Relaxed point defects in TbSc6CoI12 (R-3)

Each is one defect in a periodic cell, named by the atoms that it adds and removes. Nearby atoms may have rearranged, and its site needn't be the most stable one. Unless it was free, the lattice is the bulk crystal's, which may come from another functional.

I in place of one Tb atom (Co3I37Sc18Tb2, charge -4), relaxed in r2SCAN+rVV10:
60
Lattice="0 0 10.3755 7.4278 12.8653 0 -7.4278 12.8653 0" pbc="T T T"
Sc -1.382 7.142 0.421
Sc 1.929 8.099 0.425
Sc -0.555 10.493 0.425
I 2.959 5.634 1.64
I -4.032 7.486 1.627
I 1.071 12.611 1.641
I -1.078 4.566 1.7
I 4.003 9.653 1.71
I -2.95 11.508 1.686
I -1.753 15.46 1.691
I 2.34 16.475 1.692
I -0.584 19.522 1.689
Co -0.004 8.578 1.782
I 5.166 13.58 2.035
I -5.686 14.461 2.047
I 0.49 23.414 2.048
Sc 0.521 6.602 3.124
Sc -1.981 9.112 3.122
Sc 1.441 10.02 3.126
Tb -0.003 17.155 3.457
Sc -0.45 1.898 3.992
Sc 5.996 11.537 4.001
Sc -5.596 12.303 4.016
I 1.207 4.2 4.944
I -4.427 9.694 4.914
I 3.172 11.826 4.944
I -1.738 6.828 5.147
I 2.388 7.954 5.145
I -0.663 10.962 5.146
I -3.38 14.123 5.24
I 0.533 14.789 5.244
I -2.313 17.875 5.244
I 1.774 18.799 5.243
I 4.342 15.76 5.26
I -0.959 21.602 5.262
Co 7.423 12.87 5.421
Tb 0.003 8.579 6.866
Sc 5.676 13.485 6.956
Sc -5.993 14.095 6.969
Sc 0.349 23.881 6.97
Sc -1.47 15.761 7.282
Sc 1.945 16.578 7.281
Sc -0.472 19.124 7.287
I -4.394 11.822 7.999
I -0.611 3.121 8.054
I 5.039 10.768 8.056
Co 0.001 17.153 8.644
I 0.699 6.333 8.735
I -2.289 9.09 8.732
I 1.592 10.31 8.733
I -1.029 13.182 8.668
I 2.988 14.228 8.71
I -4.031 16.037 8.712
I 3.958 18.245 8.673
I -2.926 20.032 8.67
I 1.059 21.203 8.698
I -7.389 12.853 9.378
Sc 0.512 15.225 10.005
Sc -1.921 17.677 10.013
Sc 1.414 18.559 10.012

I in place of one Tb atom (Co3I37Sc18Tb2, charge -3, atomic moments summing to 0.6 μB), relaxed in r2SCAN+rVV10:
60
Lattice="0 0 10.3755 7.4278 12.8653 0 -7.4278 12.8653 0" pbc="T T T"
Sc -1.386 7.144 0.426
Sc 1.929 8.095 0.429
Sc -0.555 10.496 0.426
I 2.953 5.627 1.637
I -4.038 7.496 1.637
I 1.076 12.613 1.639
I -1.081 4.555 1.701
I 4.016 9.66 1.709
I -2.948 11.516 1.692
I -1.754 15.464 1.696
I 2.339 16.476 1.7
I -0.581 19.521 1.697
Co -0.006 8.581 1.784
I 5.172 13.575 2.021
I -5.707 14.444 2.05
I 0.498 23.451 2.063
Sc 0.518 6.604 3.122
Sc -1.984 9.12 3.12
Sc 1.44 10.023 3.122
Tb -0.003 17.154 3.461
Sc -0.467 1.958 3.946
Sc 5.948 11.509 3.96
Sc -5.619 12.326 4.048
I 1.205 4.2 4.937
I 3.188 11.857 4.95
I -4.454 9.744 4.952
I -1.744 6.842 5.149
I 2.384 7.955 5.143
I -0.658 10.962 5.148
I -3.422 14.101 5.249
I 0.532 14.796 5.249
I 4.356 15.73 5.229
I 1.776 18.792 5.249
I -0.941 21.606 5.232
I -2.31 17.865 5.251
Co 7.42 12.87 5.41
Tb 0.005 8.582 6.868
Sc 5.683 13.462 6.895
Sc -5.952 14.108 7.013
Sc 0.375 23.819 6.99
Sc -1.466 15.758 7.3
Sc 1.95 16.578 7.297
Sc -0.474 19.124 7.298
I -0.604 3.091 8.021
I 5.051 10.763 8.003
I -4.399 11.832 8.035
I 0.693 6.332 8.733
I -2.282 9.092 8.733
I 1.599 10.3 8.737
I -1.028 13.183 8.67
I 2.998 14.217 8.697
I -4.038 16.04 8.716
Co 0.006 17.152 8.654
I 3.967 18.242 8.678
I -2.923 20.031 8.674
I 1.06 21.208 8.707
I -7.415 12.84 9.344
Sc 0.522 15.216 10.013
Sc -1.921 17.681 10.022
Sc 1.425 18.558 10.02

I in place of one Sc atom (Co3I37Sc17Tb3, charge -2), relaxed in r2SCAN+rVV10:
60
Lattice="0 0 10.3755 7.4278 12.8653 0 -7.4278 12.8653 0" pbc="T T T"
Sc -1.429 7.165 0.434
Sc 1.92 8.026 0.408
Sc -0.491 10.499 0.407
I 5.031 13.3 1.431
I -5.505 14.375 1.499
I 0.606 23.333 1.605
I -1.062 4.632 1.743
I 2.941 5.584 1.68
I -4.038 7.538 1.73
I 1.07 12.611 1.704
I -1.756 15.507 1.741
I 2.353 16.464 1.748
I -0.587 19.52 1.736
Co 0.019 8.578 1.776
I 4.029 9.561 1.764
I -2.889 11.507 1.77
Sc -1.906 9.104 3.134
Sc 1.445 10.009 3.095
Sc 0.541 6.607 3.159
Tb 0.034 17.157 3.53
Sc 6.044 11.396 3.679
Sc -5.444 12.213 3.689
I -0.542 1.861 4.189
I 3.399 11.958 4.963
I -4.432 9.825 5.062
I -3.413 13.956 5.125
Co 0.12 25.388 5.131
I -1.735 6.877 5.173
I 2.386 8.092 5.168
I -0.584 10.965 5.164
I -1.148 21.675 5.161
I 0.456 14.784 5.318
I -2.292 17.865 5.29
I 1.687 18.915 5.318
I 1.477 4.5 5.352
I 4.057 16.036 5.564
Sc 5.519 13.483 6.328
Sc -6.041 14.372 6.269
Sc 0.539 23.648 6.51
Tb 0.003 8.584 6.928
Sc -1.472 15.796 7.359
Sc 1.879 16.631 7.377
Sc -0.523 19.118 7.357
I -0.588 2.399 8.411
I 5.645 11.224 8.36
I -5.078 12.232 8.367
I -4.039 16.166 8.62
I 1.123 21.175 8.628
I 0.572 6.256 8.746
I -2.33 9.262 8.725
I 1.729 10.288 8.727
I 2.794 14.178 8.681
Co -0.057 17.191 8.735
I -2.94 20.182 8.724
I -1.189 13.167 8.753
I 4.006 18.234 8.817
Sc 0.451 15.239 10.07
Sc -1.98 17.732 10.065
Sc 1.405 18.567 10.082
Tb -7.409 12.875 10.191

I in place of one Sc atom (Co3I37Sc17Tb3, charge -1, atomic moments summing to 0.6 μB), relaxed in r2SCAN+rVV10:
60
Lattice="0 0 10.3755 7.4278 12.8653 0 -7.4278 12.8653 0" pbc="T T T"
Sc -1.433 7.16 0.409
Sc 1.929 8.016 0.397
Sc -0.477 10.495 0.391
I 4.995 13.266 1.383
I -5.526 14.381 1.531
I 0.609 23.336 1.634
I -1.07 4.621 1.714
I 2.94 5.574 1.688
I -4.04 7.536 1.73
I 1.072 12.602 1.716
Co 0.02 8.566 1.76
I 4.034 9.552 1.789
I -2.892 11.503 1.76
I -1.747 15.5 1.762
I 2.36 16.456 1.766
I -0.581 19.52 1.757
Sc 0.532 6.593 3.132
Sc -1.897 9.088 3.118
Sc 1.44 9.987 3.084
Tb 0.038 17.157 3.548
Sc -5.354 12.184 3.639
Sc 6.072 11.449 3.674
I -0.673 1.822 4.152
I 3.451 11.974 4.968
I -4.436 9.824 5.075
I -3.449 13.924 5.107
I -1.149 21.744 5.124
Co 0.139 25.428 5.077
I -1.725 6.876 5.167
I 2.378 8.053 5.162
I -0.571 10.959 5.152
I 1.448 4.382 5.321
I 0.448 14.785 5.344
I -2.291 17.874 5.315
I 1.671 18.935 5.339
I 4.045 16.087 5.578
Sc -6.059 14.358 6.236
Sc 5.418 13.577 6.37
Sc 0.547 23.648 6.489
Tb 0.01 8.587 6.932
Sc -1.459 15.805 7.397
Sc 1.875 16.649 7.407
Sc -0.52 19.116 7.394
I 5.675 11.252 8.339
I -5.103 12.261 8.338
I -0.569 2.386 8.387
I -4.031 16.155 8.641
I 1.124 21.202 8.63
I 0.58 6.247 8.728
I -2.33 9.271 8.714
I 1.749 10.286 8.722
I 2.815 14.169 8.657
I -2.924 20.191 8.742
I -1.181 13.164 8.761
Co -0.049 17.195 8.769
I 4.01 18.238 8.826
Sc 0.465 15.235 10.094
Sc -1.976 17.732 10.097
Sc 1.418 18.573 10.113
Tb -7.412 12.877 10.224

I in place of one Co atom (Co2I37Sc18Tb3, charge +2), relaxed in r2SCAN+rVV10:
60
Lattice="0 0 10.3755 7.4278 12.8653 0 -7.4278 12.8653 0" pbc="T T T"
Sc -1.452 7.205 0.319
Sc 1.914 8.005 0.319
Sc -0.465 10.52 0.321
I 2.911 5.595 1.662
I -4.039 7.546 1.658
Co -0.001 8.577 1.685
I 1.126 12.591 1.658
I -1.767 15.469 1.678
I 2.343 16.461 1.679
I -0.573 19.527 1.68
I -1.138 4.55 1.765
I 4.055 9.611 1.761
I -2.917 11.578 1.765
I 5.091 13.539 1.787
I -5.676 14.557 1.782
I 0.588 23.368 1.781
Sc 0.503 6.653 3.052
Sc -1.92 9.104 3.052
Sc 1.413 9.976 3.051
Tb 0.002 17.152 3.471
Sc -0.562 2.252 3.628
Sc 5.766 11.25 3.626
Sc -5.201 12.233 3.625
I 0 0 5.133
I 1.143 4.007 5.134
I -1.755 6.879 5.094
I 2.346 7.908 5.093
I -4.536 9.872 5.13
I -0.589 10.944 5.095
I 3.392 11.857 5.127
I -3.398 13.888 5.216
I 4.524 15.847 5.211
I -1.132 21.722 5.205
I 0.593 14.788 5.264
I -2.344 17.819 5.262
I 1.752 18.85 5.262
Sc 5.242 13.492 6.712
Sc -5.795 14.45 6.712
Sc 0.546 23.518 6.709
Tb -0.002 8.579 6.888
Sc -1.411 15.752 7.307
Sc 1.92 16.631 7.306
Sc -0.508 19.076 7.306
I 5.666 11.178 8.55
I -5.091 12.183 8.544
I -0.586 2.369 8.551
I 2.927 14.158 8.577
I -4.054 16.108 8.58
I 1.123 21.187 8.577
I 0.564 6.202 8.682
I -2.345 9.278 8.684
I 1.775 10.258 8.684
I -1.114 13.138 8.7
Co 0 17.153 8.672
I 4.033 18.196 8.7
I -2.92 20.126 8.697
Sc 0.477 15.213 10.035
Sc -1.919 17.713 10.036
Sc 1.442 18.535 10.036
Tb -0.001 0 10.347
